Relaxed structures: Sc3Au on amorphous SiO2

The learned potential PET-MAD made the oxide and the electrode by melting and quenching. DFT then relaxed the atoms toward forces of 0.1 eV/Å.

A periodic stack of oxide and electrode (Au13O68Sc40Si34), relaxed in r2SCAN:
155
Lattice="10.5 0 0 0 10.5 0 0 0 26.4654" pbc="T T T"
Si 6.894 8.729 0.023
O 6.222 7.272 0.211
O 5.113 4.891 0.458
Si 4.776 3.33 0.646
Si 2.866 7.855 0.719
O 6.21 2.59 0.868
O 8.831 3.44 0.871
Si 10.23 4.272 0.949
Si 5.402 6.296 1.189
O 1.01 3.34 1.304
O 6.971 9.507 1.421
O 3.964 6.965 1.506
Si 7.611 2.74 1.695
O 3.683 3.104 1.826
O 2.228 8.87 1.807
O 2.022 1.01 1.954
O 8.109 1.272 2.117
O 10.043 5.45 2.051
Si 2.168 2.608 2.169
O 6.317 6.039 2.496
Si 7.628 10.322 2.645
Si 2.156 10.138 2.817
O 7.277 3.614 3.018
O 8.873 9.518 3.247
Si 6.991 5.084 3.616
Si 9.941 5.929 3.594
O 1.94 2.984 3.721
O 10.341 7.472 3.775
O 0.877 9.905 3.765
O 3.418 10.354 3.822
O 6.542 10.468 3.814
O 8.412 5.693 4.112
Si 10.095 9.02 4.155
O 0.568 5.134 4.427
O 4.438 7.188 4.427
Si 1.759 4.14 4.827
O 5.89 4.951 4.818
O 3.198 4.864 5.052
Si 4.527 5.739 5.195
Si 3.592 0.093 5.432
Si 6.46 10.363 5.431
O 5.079 0.676 5.759
Si 4.704 8.037 5.818
O 6.137 8.79 5.848
O 9.85 9.124 5.772
O 2.449 1.033 6.015
O 7.827 0.325 6.12
O 3.522 9.092 6.106
O 10.296 1.183 6.234
O 1.279 3.417 6.189
Si 1.208 1.826 6.677
O 4.712 6.574 6.671
Si 9.319 10.456 6.849
Sc 0.16 7.824 7.524
O 1.443 2.147 8.227
Sc 1.046 4.29 8.488
Sc 4.636 6.368 8.888
Sc 7.726 4.883 8.971
Sc 7.413 8.205 9.036
Au 9.676 9.793 9.123
Au 1.986 6.723 9.209
Sc 0.702 1.415 9.924
Sc 7.923 1.402 9.873
Sc 9.902 6.612 10.286
Au 9.66 3.671 10.442
Sc 4.592 1.694 10.82
Au 4.871 4.386 10.767
Sc 1.538 9.045 10.794
Sc 6.798 6.528 11.347
Sc 5.191 9.025 11.649
Sc 2.115 3.664 11.71
Sc 3.197 6.443 11.829
Sc 8.649 9.268 11.76
Au 2.343 0.873 12.107
Sc 7.154 3.577 12.056
Au 6.83 0.85 12.368
Sc 9.788 1.933 12.727
Au 0.54 7.515 12.923
Sc 9.853 5.039 12.978
Au 8.184 7.203 13.639
Sc 4.604 3.791 13.8
Sc 4.543 0.621 13.944
Sc 2.743 8.625 14.141
Sc 5.333 6.952 14.244
Sc 10.447 9.916 14.454
Sc 1.813 2.293 14.557
Sc 2.199 5.465 14.638
Sc 7.068 9.41 14.748
Sc 7.526 1.947 14.888
Sc 7.655 5.032 15.285
Au 10.352 4.051 15.491
Sc 10.256 6.992 15.917
Au 2.219 0.155 16.117
Sc 4.275 2.114 16.58
Au 2.763 7.227 16.744
Sc 4.546 9.201 16.74
Au 9.071 9.721 16.761
Sc 4.804 5.362 16.917
Sc 10.11 1.803 17.019
Au 7.026 3.298 17.32
Sc 7.452 7.519 17.413
Sc 6.903 0.552 17.612
Sc 1.9 4.204 17.639
Sc 0.961 9.244 18.112
Sc 9.158 4.926 18.196
Si 0.841 6.52 18.537
O 0.146 3.243 18.733
O 7.917 6.659 19.161
Sc 5.316 3.047 19.291
Sc 2.943 7.444 19.632
O 0.565 0.963 19.841
O 10.172 5.836 19.945
Si 0.014 2.482 20.145
O 2.093 9.351 20.092
Si 8.947 6.777 20.381
O 8.959 2.497 20.596
O 9.367 8.306 20.785
Si 1.489 0.094 20.894
O 6.411 2.401 21.179
O 8.266 0.115 21.443
O 2.558 1.193 21.531
Si 7.936 1.682 21.506
O 0.752 3.007 21.512
O 8.35 6.054 21.713
O 3.22 6.767 21.913
Si 9.371 9.482 21.879
O 0.371 10.121 22.015
O 2.972 4.096 22.095
Si 2.164 2.646 22.203
O 5.979 7.01 22.292
Si 6.379 2.982 22.779
Si 7.197 6.04 22.793
Si 4.519 7.168 22.92
O 6.58 4.553 22.993
Si 2.866 5.457 22.962
O 7.771 2.169 23.081
O 8.893 8.914 23.311
O 5.034 2.455 23.449
O 4.331 8.616 23.559
O 2.376 2.373 23.8
O 4.17 5.88 23.886
O 1.602 5.579 23.952
O 7.809 6.63 24.175
Si 3.827 1.998 24.432
Si 8.862 7.834 24.502
O 3.879 0.42 24.641
O 10.352 7.288 24.741
Si 4.451 9.464 24.935
Si 0.865 6.173 25.295
O 5.984 9.557 25.428
O 4.03 2.78 25.805
O 8.368 8.551 25.864
O 0.045 4.965 25.988
O 3.56 8.764 26.059
O 1.832 6.862 26.41

A periodic stack of oxide and electrode (Au13O68Sc40Si34), relaxed in r2SCAN:
155
Lattice="10.5 0 0 0 10.5 0 0 0 27.4203" pbc="T T T"
O 5.305 1.526 0.258
Si 9.716 7.633 1.122
O 3.271 0.308 1.341
O 8.36 8.505 1.282
Si 6.855 9.077 1.37
O 9.763 6.074 1.617
Si 5.894 1.536 1.758
O 6.721 0.131 1.94
O 6.479 3.048 2.12
O 0.271 8.21 2.191
O 6.068 8.011 2.301
O 1.121 10.463 2.612
Si 2.514 0.766 2.731
O 1.931 2.283 2.844
O 1.786 5.762 2.812
O 4.658 1.825 2.865
Si 0.159 5.575 2.896
O 10.385 3.987 3.001
Si 5.257 3.338 3.235
O 4.123 4.49 3.183
Si 0.35 9.296 3.366
O 3.981 7.067 3.572
Si 3.117 5.689 3.75
Si 5.518 7.527 3.721
Si 0.722 2.845 3.787
O 9.368 9.817 3.844
O 3.092 0.21 4.162
O 10.137 6.351 4.247
O 10.136 1.76 4.282
O 6.307 6.296 4.476
O 6.002 3.432 4.656
O 5.79 8.79 4.713
O 1.052 8.848 4.753
Si 9.365 0.523 4.932
O 1.419 3.44 5.086
O 7.838 0.921 5.246
O 2.685 5.591 5.315
O 5.186 0.91 5.45
Si 3.682 0.307 5.641
Si 9.89 6.432 5.834
Si 6.75 6.187 6.041
O 8.332 6.208 6.143
Si 6.592 0.916 6.23
Si 5.585 3.508 6.21
O 10.087 0.002 6.325
Si 1.794 4.513 6.278
Si 5.54 8.811 6.314
Si 0.742 9.155 6.393
O 3.994 9.312 6.396
O 4.068 3.384 6.513
O 0.273 5.299 6.596
O 10.156 7.838 6.638
O 2.84 0.971 6.827
O 6.322 4.83 6.811
O 6.012 7.384 6.881
O 6.535 2.36 7
O 6.533 9.957 7.033
Sc 2.892 2.74 8.018
Sc 2.68 9.797 8.25
Sc 10.133 0.871 8.579
Sc 7.383 3.467 8.736
Sc 0.148 4.324 8.709
Sc 9.725 7.814 8.942
Sc 6.722 9.72 9.266
Au 1.912 1.136 10.204
Au 4.883 4.373 10.174
Sc 2.46 6.384 10.157
Au 7.959 1.338 10.274
Sc 4.914 1.62 10.539
Sc 6.717 6.581 10.497
Sc 4.25 8.935 11.023
Sc 0.935 9.168 11.056
Sc 2.287 3.595 11.256
Sc 9.898 5.952 11.395
Sc 7.262 3.66 11.83
Sc 10.121 1.803 11.915
Sc 8.293 9.011 11.89
Sc 4.432 5.512 12.715
Sc 2.775 0.499 12.966
Au 4.381 2.767 13.176
Au 1.51 5.485 13.21
Au 7.607 6.171 13.208
Sc 6.293 0.683 13.259
Sc 2.534 8.006 13.532
Sc 5.717 8.065 13.514
Au 10.334 9.967 13.555
Sc 9.312 4.417 14.386
Sc 1.705 3.121 14.602
Sc 10.248 7.333 14.571
Sc 6.369 3.655 14.773
Sc 9.022 1.521 14.896
Sc 7.881 9.151 15.267
Sc 1.311 0.015 15.772
Sc 3.273 5.874 15.778
Sc 4.312 9.275 16.05
Sc 4.195 1.84 16.121
Sc 7.016 6.278 16.236
Au 6.66 0.643 16.417
Au 10.469 2.354 17.024
Au 9.28 7.697 17.134
Au 5.18 4.308 17.236
Sc 0.222 5.184 17.151
Sc 7.756 3.023 17.353
Au 2.453 3.506 17.507
Sc 1.632 8.091 17.512
Au 4.736 7.216 17.721
Sc 9.352 10.368 17.964
Sc 6.714 8.983 18.397
Sc 1.84 1.009 18.611
Sc 3.143 5.55 19.093
O 8.177 9.945 19.725
Si 0.953 8.867 20.08
O 1.149 0.189 20.536
O 7.423 7.726 20.661
O 10.067 8.611 21.032
Si 8.496 8.988 20.996
O 2.2 8.492 21.153
O 3.337 6.107 21.385
O 5.86 5.59 21.483
O 4.921 8.102 21.526
Si 6.273 7.173 21.666
O 1.616 2.345 21.924
Si 3.361 7.722 21.86
Si 1.194 0.774 22.046
O 3.863 3.699 22.114
Si 4.464 5.187 22.212
O 8.023 9.452 22.517
Si 2.474 3.313 22.893
O 10.366 0.52 23.008
O 2.151 0.01 23.175
O 6.801 7.305 23.195
O 1.639 4.652 23.345
O 3.142 7.746 23.471
O 4.569 5.635 23.767
Si 7.491 8.632 23.827
Si 0.86 10.439 24.214
O 2.857 2.558 24.268
Si 3.776 6.786 24.616
O 6.383 9.438 24.725
O 8.669 8.119 24.814
Si 1.332 5.189 24.873
O 0.118 6.276 24.88
O 0.59 8.986 24.853
O 0.944 1.084 25.372
O 2.621 6.009 25.441
Si 10.14 7.764 25.378
Si 1.914 2.378 25.581
O 4.676 7.652 25.63
O 1.129 3.813 25.757
Si 5.357 9.095 25.954
O 4.167 10.193 26.231
O 2.873 2.01 26.816
O 10.16 7.743 26.995
Si 3.864 0.852 27.345
O 6.212 9.006 27.317
